Relaxed structures: P63/mmc Mg(0001) on P63/mmc MoS2(0001)

7 cells of Mg(0001) on 7 of MoS2(0001), with [5-1-40] along [5-4-10]; the film is strained by +1.1% and +1.1% in the plane and −0.4% along its normal. The learned potential PET-MAD placed the film on the substrate, for up to three pairs of terminations. DFT then relaxed up to 6 Å on each side of the interface, with the rest of the substrate held and the rest of the film rigid, and the same atoms of each slab alone.

The interface (Mg35Mo28S56), relaxed in r2SCAN+rVV10:
119
Lattice="-1.5874 8.2483 0 -6.3495 -5.4989 0 0 0 48" pbc="T T F"
S -6.351 -1.832 6.897
S -3.176 -1.832 6.897
S -4.763 0.918 6.897
S -1.589 0.918 6.897
S -6.351 3.667 6.897
S -3.176 3.667 6.897
S -1.589 6.417 6.897
Mo -6.352 -3.666 8.453
Mo -4.764 -0.916 8.453
Mo -1.59 -0.916 8.453
Mo -6.352 1.833 8.453
Mo -3.177 1.833 8.453
Mo -4.764 4.583 8.453
Mo -1.59 4.583 8.453
S -6.352 -1.831 10.008
S -3.177 -1.831 10.008
S -4.764 0.918 10.008
S -1.589 0.918 10.008
S -6.352 3.668 10.008
S -3.177 3.668 10.008
S -1.589 6.417 10.008
S -6.349 -3.666 13.058
S -4.762 -0.916 13.058
S -1.587 -0.916 13.058
S -6.349 1.833 13.058
S -3.175 1.833 13.058
S -4.762 4.582 13.058
S -1.587 4.582 13.058
Mo -6.349 -1.833 14.614
Mo -3.175 -1.833 14.614
Mo -4.762 0.916 14.614
Mo -1.587 0.916 14.614
Mo -6.349 3.666 14.614
Mo -3.175 3.666 14.614
Mo -1.587 6.415 14.614
S -6.349 -3.666 16.169
S -4.762 -0.916 16.169
S -1.587 -0.916 16.169
S -6.349 1.833 16.169
S -3.175 1.833 16.169
S -4.762 4.582 16.169
S -1.587 4.582 16.169
S -6.349 -1.833 19.259
S -3.175 -1.833 19.259
S -4.762 0.916 19.259
S -1.587 0.916 19.259
S -6.349 3.666 19.259
S -3.175 3.666 19.259
S -1.587 6.415 19.259
Mo -6.349 -3.666 20.815
Mo -4.762 -0.916 20.815
Mo -1.587 -0.916 20.815
Mo -6.349 1.833 20.815
Mo -3.175 1.833 20.815
Mo -4.762 4.582 20.815
Mo -1.587 4.582 20.815
S -6.349 -1.833 22.371
S -3.175 -1.833 22.371
S -4.762 0.916 22.371
S -1.587 0.916 22.371
S -6.349 3.666 22.371
S -3.175 3.666 22.371
S -1.587 6.415 22.371
S -6.344 -3.665 25.357
S -4.745 -0.92 25.366
S -1.589 -0.928 25.365
S -6.344 1.83 25.359
S -3.169 1.826 25.355
S -4.765 4.59 25.365
S -1.587 4.582 25.355
Mo -6.343 -1.826 26.905
Mo -3.169 -1.835 26.931
Mo -4.755 0.915 26.909
Mo -1.578 0.909 26.907
Mo -6.348 3.662 26.909
Mo -3.178 3.66 26.904
Mo -1.583 6.412 26.908
S -6.346 -3.655 28.483
S -4.773 -0.902 28.518
S -1.565 -0.911 28.516
S -6.349 1.832 28.521
S -3.167 1.827 28.484
S -4.766 4.559 28.512
S -1.596 4.579 28.483
Mg -6.123 -3.028 31.045
Mg -3.158 -1.795 30.957
Mg -5.635 0.152 30.972
Mg -2.738 1.378 31.049
Mg -5.201 3.33 30.97
Mg -1.812 7.602 30.972
Mg -2.194 4.489 31.054
Mg -5.437 -4.709 33.62
Mg -4.99 -1.562 33.61
Mg -2.049 -0.372 33.615
Mg -7.479 0.419 33.624
Mg -4.547 1.583 33.619
Mg -1.586 2.765 33.649
Mg -4.072 4.734 33.612
Mg -6.108 -2.994 36.208
Mg -3.16 -1.815 36.208
Mg -5.654 0.148 36.208
Mg -2.706 1.327 36.208
Mg -5.201 3.291 36.208
Mg -2.253 4.469 36.208
Mg -1.799 7.611 36.208
Mg -5.428 -4.698 38.792
Mg -4.974 -1.556 38.792
Mg -2.026 -0.378 38.792
Mg -7.469 0.408 38.792
Mg -4.521 1.586 38.792
Mg -1.573 2.764 38.792
Mg -4.067 4.728 38.792
Mg -6.108 -2.994 41.395
Mg -3.16 -1.816 41.395
Mg -5.654 0.148 41.395
Mg -2.706 1.326 41.395
Mg -5.201 3.29 41.395
Mg -2.253 4.468 41.395
Mg -1.799 7.61 41.395

The strained slab of P63/mmc Mg(0001) alone (Mg35), relaxed in r2SCAN+rVV10:
35
Lattice="-1.5874 8.2483 0 -6.3495 -5.4989 0 0 0 24" pbc="T T F"
Mg -6.111 -2.983 6.791
Mg -3.163 -1.805 6.791
Mg -5.657 0.159 6.791
Mg -2.709 1.337 6.79
Mg -5.204 3.301 6.79
Mg -2.256 4.479 6.791
Mg -1.802 7.622 6.791
Mg -5.443 -4.701 9.432
Mg -4.99 -1.559 9.432
Mg -2.042 -0.38 9.432
Mg -7.484 0.405 9.432
Mg -4.536 1.584 9.432
Mg -1.588 2.762 9.432
Mg -4.083 4.726 9.432
Mg -6.114 -2.992 11.997
Mg -3.167 -1.814 11.997
Mg -5.661 0.15 11.997
Mg -2.713 1.328 11.997
Mg -5.207 3.292 11.997
Mg -2.259 4.471 11.997
Mg -1.806 7.613 11.997
Mg -5.434 -4.697 14.582
Mg -4.981 -1.555 14.582
Mg -2.033 -0.376 14.582
Mg -7.475 0.409 14.582
Mg -4.527 1.588 14.582
Mg -1.579 2.766 14.582
Mg -4.074 4.73 14.582
Mg -6.114 -2.993 17.185
Mg -3.166 -1.815 17.185
Mg -5.661 0.149 17.185
Mg -2.713 1.328 17.185
Mg -5.207 3.291 17.185
Mg -2.259 4.47 17.185
Mg -1.806 7.612 17.185
